Relaxed structures: R-3 ZnPtF6(01-12) on P63/mmc MoS2(0001)

2 cells of ZnPtF6(01-12) on 6 of MoS2(0001), with [01-1-1] along [1-100]; the film is strained by +2.1% and −2.5% in the plane and +0.7% along its normal. The learned potential PET-MAD placed the film on the substrate, for up to three pairs of terminations. DFT then relaxed up to 6 Å on each side of the interface, with the rest of the substrate held and the rest of the film rigid, and the same atoms of each slab alone.

The interface (60 F, 24 Mo, 10 Pt, 48 S and 10 Zn atoms), relaxed in r2SCAN+rVV10:
152
Lattice="0 5.4989 0 -9.5243 0 0 0 0 56" pbc="T T F"
S -7.938 0.918 7.008
S -4.763 0.918 7.008
S -1.589 0.918 7.008
S -6.351 3.667 7.008
S -3.176 3.667 7.008
S -0.001 3.667 7.008
Mo -6.352 1.833 8.563
Mo -3.177 1.833 8.563
Mo -0.002 1.833 8.563
Mo -7.939 4.583 8.563
Mo -4.764 4.583 8.563
Mo -1.59 4.583 8.563
S -7.939 0.918 10.119
S -4.764 0.918 10.119
S -1.589 0.918 10.119
S -6.352 3.668 10.119
S -3.177 3.668 10.119
S -0.002 3.668 10.119
S -6.349 1.833 13.169
S -3.175 1.833 13.169
S 0 1.833 13.169
S -7.937 4.582 13.169
S -4.762 4.582 13.169
S -1.587 4.582 13.169
Mo -7.937 0.916 14.724
Mo -4.762 0.916 14.724
Mo -1.587 0.916 14.724
Mo -6.349 3.666 14.724
Mo -3.175 3.666 14.724
Mo 0 3.666 14.724
S -6.349 1.833 16.28
S -3.175 1.833 16.28
S 0 1.833 16.28
S -7.937 4.582 16.28
S -4.762 4.582 16.28
S -1.587 4.582 16.28
S -7.937 0.916 19.37
S -4.762 0.916 19.37
S -1.587 0.916 19.37
S -6.349 3.666 19.37
S -3.175 3.666 19.37
S 0 3.666 19.37
Mo -6.349 1.833 20.925
Mo -3.175 1.833 20.925
Mo 0 1.833 20.925
Mo -7.937 4.582 20.925
Mo -4.762 4.582 20.925
Mo -1.587 4.582 20.925
S -7.937 0.916 22.481
S -4.762 0.916 22.481
S -1.587 0.916 22.481
S -6.349 3.666 22.481
S -3.175 3.666 22.481
S 0 3.666 22.481
S -9.506 1.847 25.511
S -6.335 1.843 25.511
S -3.159 1.849 25.509
S -7.92 4.585 25.515
S -4.748 4.589 25.514
S -1.569 4.595 25.512
Mo -7.921 0.92 27.06
Mo -4.745 0.927 27.058
Mo -1.572 0.933 27.059
Mo -9.507 3.677 27.07
Mo -6.333 3.673 27.072
Mo -3.158 3.68 27.066
S -9.503 1.837 28.617
S -6.336 1.827 28.609
S -3.16 1.845 28.622
S -7.921 4.59 28.628
S -4.74 4.601 28.617
S -1.573 4.613 28.609
F -1.132 3.089 30.971
F -5.852 3.319 30.98
F -2.729 5.148 32.021
F -3.425 2.418 32.116
F -8.158 2.45 32.075
F -7.456 5.207 32.09
Pt -6.636 3.522 32.689
Pt -1.881 3.489 32.666
Zn -8.938 0.801 32.826
Zn -4.171 0.759 32.841
F -0.329 4.58 33.147
F -5.821 1.82 33.221
F -1.058 1.815 33.267
F -5.097 4.585 33.258
F -7.419 3.785 34.498
F -2.632 3.87 34.468
F -8.169 1.054 34.613
F -3.402 1.082 34.614
F -5.772 0.298 35.744
F -1.005 0.294 35.738
F -5.007 2.999 35.774
F -0.253 2.994 35.772
Zn -6.631 4.057 36.314
Zn -1.87 4.057 36.311
Pt -8.992 1.311 36.356
Pt -4.23 1.313 36.357
F -8.236 5.112 36.912
F -3.473 5.112 36.912
F -7.456 2.328 36.959
F -2.694 2.328 36.959
F -4.994 1.56 38.115
F -0.232 1.56 38.115
F -5.86 4.314 38.179
F -1.098 4.314 38.179
F -7.358 0.772 39.402
F -2.596 0.772 39.402
F -8.158 3.538 39.356
F -3.396 3.538 39.356
Zn -8.998 1.803 39.965
Zn -4.235 1.803 39.965
Pt -6.615 4.553 39.962
Pt -1.853 4.553 39.962
F -5.854 2.85 40.54
F -1.092 2.85 40.54
F -5.075 0.066 40.587
F -0.313 0.066 40.587
F -7.375 4.796 41.743
F -2.613 4.796 41.743
F -8.241 2.052 41.807
F -3.479 2.052 41.807
F -5.777 1.276 42.984
F -1.014 1.276 42.984
F -4.977 4.009 43.03
F -0.215 4.009 43.03
Pt -8.997 2.296 43.574
Pt -4.234 2.296 43.574
Zn -6.598 5.045 43.616
Zn -1.836 5.045 43.616
F -8.22 0.607 44.162
F -3.457 0.607 44.162
F -7.447 3.306 44.192
F -2.685 3.306 44.192
F -5.059 2.537 45.324
F -0.297 2.537 45.324
F -5.841 5.292 45.468
F -1.079 5.292 45.468
F -7.405 1.768 46.736
F -2.643 1.768 46.736
F -8.143 4.507 46.751
F -3.381 4.507 46.751
Zn -9.066 2.799 47.111
Zn -4.304 2.799 47.111
Pt -6.602 0.073 47.292
Pt -1.84 0.073 47.292
F -5.061 1.134 47.852
F -0.299 1.134 47.852
F -5.778 3.891 47.873
F -1.016 3.891 47.873
F -7.332 0.315 49.017
F -2.57 0.315 49.017

The strained slab of R-3 ZnPtF6(01-12) alone (60 F, 10 Pt and 10 Zn atoms), relaxed in r2SCAN+rVV10:
80
Lattice="0 5.4989 0 -9.5243 0 0 0 0 32" pbc="T T F"
F -5.881 3.314 6.955
F -1.12 3.315 6.955
F -8.144 2.497 8.127
F -3.382 2.497 8.127
F -7.433 5.235 8.101
F -2.671 5.236 8.101
Pt -6.605 3.56 8.683
Pt -1.843 3.561 8.683
Zn -8.9 0.834 8.86
Zn -4.138 0.834 8.86
F -5.791 1.869 9.231
F -1.029 1.869 9.23
F -5.059 4.626 9.212
F -0.297 4.626 9.212
F -7.354 3.837 10.511
F -2.593 3.838 10.511
F -8.141 1.087 10.649
F -3.379 1.087 10.649
F -5.739 0.319 11.776
F -0.977 0.319 11.776
F -4.978 3.017 11.81
F -0.216 3.017 11.81
Zn -6.602 4.078 12.344
Zn -1.84 4.078 12.344
Pt -8.961 1.333 12.393
Pt -4.199 1.333 12.393
F -8.205 5.134 12.948
F -3.443 5.134 12.948
F -7.426 2.35 12.995
F -2.664 2.35 12.995
F -4.964 1.581 14.152
F -0.202 1.581 14.152
F -5.83 4.336 14.216
F -1.068 4.336 14.216
F -7.328 0.794 15.438
F -2.566 0.794 15.438
F -8.128 3.559 15.393
F -3.365 3.559 15.393
Zn -8.967 1.824 16.001
Zn -4.205 1.824 16.001
Pt -6.585 4.575 15.998
Pt -1.823 4.575 15.998
F -5.045 0.088 16.623
F -0.283 0.088 16.623
F -5.824 2.872 16.576
F -1.062 2.872 16.576
F -8.211 2.074 17.844
F -3.449 2.074 17.844
F -7.345 4.818 17.779
F -2.583 4.818 17.779
F -5.747 1.297 19.021
F -0.984 1.297 19.021
F -4.947 4.03 19.067
F -0.185 4.03 19.067
Pt -8.966 2.318 19.611
Pt -4.204 2.318 19.611
Zn -6.568 5.067 19.652
Zn -1.806 5.067 19.652
F -8.19 0.629 20.199
F -3.427 0.629 20.199
F -7.417 3.327 20.228
F -2.655 3.327 20.228
F -5.029 2.559 21.361
F -0.267 2.559 21.361
F -5.811 5.313 21.505
F -1.049 5.313 21.505
F -7.375 1.789 22.772
F -2.612 1.789 22.772
F -8.113 4.528 22.787
F -3.351 4.528 22.787
Zn -9.036 2.821 23.148
Zn -4.274 2.821 23.148
Pt -6.572 0.095 23.328
Pt -1.81 0.095 23.328
F -5.031 1.155 23.888
F -0.269 1.155 23.888
F -5.748 3.913 23.91
F -0.986 3.913 23.91
F -7.302 0.336 25.053
F -2.54 0.336 25.053
